Relaxed point defects in Ti4N5In (P-31m)

Each is one defect in a periodic cell, named by the atoms that it adds and removes. Nearby atoms may have rearranged, and its site needn't be the most stable one. Unless it was free, the lattice is the bulk crystal's, which may come from another functional.

One In vacancy (In17N90Ti72), relaxed in r2SCAN:
179
Lattice="-7.8034 -4.5053 0 7.8034 -4.5053 0 0 0 28.8983" pbc="T T T"
Ti 0 -6.007 0.003
Ti -5.202 -3.004 0.003
Ti 0 -3.004 0.003
Ti 5.202 -3.003 0.003
Ti -2.601 -1.502 0.003
Ti 2.602 -1.502 0.003
N -0.898 -7.454 1.234
N -3.5 -6.062 1.234
N 1.702 -6.062 1.234
N -6.006 -4.505 1.234
N -0.804 -4.505 1.234
N 4.399 -4.505 1.234
N -3.5 -2.949 1.234
N 1.702 -2.948 1.234
N -0.898 -1.556 1.234
Ti 0.833 -7.568 2.363
Ti -1.767 -5.95 2.363
Ti 3.434 -5.949 2.365
Ti -4.269 -4.505 2.363
Ti 0.935 -4.505 2.365
Ti 6.137 -4.505 2.363
Ti -1.767 -3.061 2.363
Ti 3.434 -3.062 2.365
Ti 0.833 -1.443 2.363
N 0 -6.007 3.605
N -2.601 -4.505 3.616
N 2.601 -4.505 3.615
N -5.202 -3.004 3.605
N 0 -3.003 3.605
N 5.203 -3.003 3.605
N -2.601 -1.502 3.605
N 2.601 -1.501 3.605
N 0 0 3.616
Ti -0.84 -7.556 4.837
Ti -3.44 -5.959 4.838
Ti 1.762 -5.959 4.834
Ti -6.124 -4.505 4.837
Ti -0.923 -4.505 4.838
Ti 4.279 -4.505 4.834
Ti -3.44 -3.052 4.838
Ti 1.762 -3.052 4.834
Ti -0.84 -1.455 4.837
N 0.906 -7.441 5.969
N -1.696 -6.073 5.964
N 3.508 -6.076 5.966
N -4.412 -4.505 5.964
N 0.787 -4.505 5.966
N 5.991 -4.505 5.969
N -1.696 -2.937 5.964
N 3.508 -2.934 5.966
N 0.906 -1.57 5.969
Ti 2.596 -7.504 7.267
Ti 0.007 -6.009 7.267
Ti 5.201 -6 7.267
Ti 0.007 -3.002 7.267
Ti 5.201 -3.01 7.267
Ti 2.596 -1.507 7.267
N -0.934 -7.393 8.419
N -3.533 -6.119 8.427
N 1.673 -6.113 8.422
N -5.936 -4.505 8.419
N -0.738 -4.505 8.427
N 4.457 -4.505 8.422
N -3.533 -2.892 8.427
N 1.673 -2.898 8.422
N -0.934 -1.617 8.419
Ti 0.852 -7.535 9.733
Ti -1.738 -6 9.717
Ti 3.466 -6.003 9.726
Ti -4.326 -4.505 9.717
Ti 0.871 -4.505 9.726
Ti 6.1 -4.505 9.733
Ti -1.738 -3.011 9.717
Ti 3.466 -3.007 9.726
Ti 0.852 -1.475 9.733
N -2.601 -4.505 10.649
N 0 0 10.586
N -2.601 -7.502 10.676
N -5.197 -6.003 10.676
N -0.006 -6.004 10.676
N 2.601 -4.505 10.655
N -5.197 -3.007 10.676
N -0.006 -3.006 10.676
N -2.601 -1.508 10.676
In -2.529 -7.547 12.875
In -0.003 -6.088 12.875
In -5.271 -5.964 12.875
In -2.601 -4.505 12.859
In 2.601 -4.505 12.872
In -5.271 -3.047 12.875
In -0.003 -2.922 12.875
In -2.529 -1.464 12.875
In -2.594 -7.51 16.024
In -5.207 -6.002 16.024
In -0.003 -6.014 16.024
In -2.601 -4.505 16.022
In 2.601 -4.505 16.02
In -5.207 -3.009 16.024
In -0.003 -2.997 16.024
In -2.594 -1.501 16.024
In 0 0 16.046
N -2.6 -7.508 18.227
N -5.202 -6.006 18.227
N -0.001 -6.008 18.227
N -2.601 -4.505 18.246
N 2.601 -4.505 18.246
N -5.202 -3.005 18.227
N -0.001 -3.003 18.227
N -2.6 -1.502 18.227
N 0 0 18.27
Ti -0.862 -7.517 19.2
Ti -3.464 -5.999 19.192
Ti 1.739 -5.999 19.191
Ti -6.079 -4.505 19.2
Ti -0.876 -4.505 19.192
Ti 4.326 -4.505 19.191
Ti -3.464 -3.011 19.192
Ti 1.739 -3.011 19.191
Ti -0.862 -1.494 19.2
N 0.928 -7.403 20.476
N -1.675 -6.11 20.476
N 3.528 -6.111 20.472
N -4.454 -4.505 20.476
N 0.747 -4.505 20.472
N 5.947 -4.505 20.476
N -1.675 -2.901 20.476
N 3.528 -2.9 20.472
N 0.928 -1.608 20.476
Ti 0.001 -6.006 21.654
Ti -5.202 -3.003 21.654
Ti 0.001 -3.005 21.654
Ti 5.201 -3.004 21.654
Ti -2.602 -1.502 21.654
Ti 2.602 -1.503 21.654
N -0.905 -7.443 22.93
N -3.506 -6.073 22.931
N 1.697 -6.072 22.931
N -5.993 -4.505 22.93
N -0.791 -4.505 22.931
N 4.41 -4.505 22.931
N -3.506 -2.938 22.931
N 1.697 -2.938 22.931
N -0.905 -1.568 22.93
Ti 0.838 -7.56 24.066
Ti -1.763 -5.957 24.066
Ti 3.439 -5.956 24.066
Ti -4.277 -4.505 24.066
Ti 0.926 -4.505 24.066
Ti 6.128 -4.505 24.066
Ti -1.763 -3.054 24.066
Ti 3.439 -3.054 24.066
Ti 0.838 -1.451 24.066
N 0 -6.007 25.298
N -2.601 -4.505 25.29
N 2.601 -4.505 25.29
N -5.202 -3.003 25.298
N 0 -3.004 25.298
N 5.202 -3.004 25.298
N -2.601 -1.502 25.298
N 2.601 -1.502 25.298
N 0 0 25.29
Ti -0.833 -7.568 26.537
Ti -3.434 -5.949 26.537
Ti 1.768 -5.949 26.537
Ti -6.137 -4.505 26.537
Ti -0.935 -4.505 26.537
Ti 4.268 -4.505 26.537
Ti -3.434 -3.062 26.537
Ti 1.768 -3.062 26.537
Ti -0.833 -1.443 26.537
N 0.899 -7.453 27.666
N -1.702 -6.063 27.666
N 3.5 -6.062 27.666
N -4.4 -4.505 27.666
N 0.803 -4.505 27.666
N 6.005 -4.505 27.666
N -1.702 -2.948 27.666
N 3.5 -2.948 27.666
N 0.899 -1.558 27.666
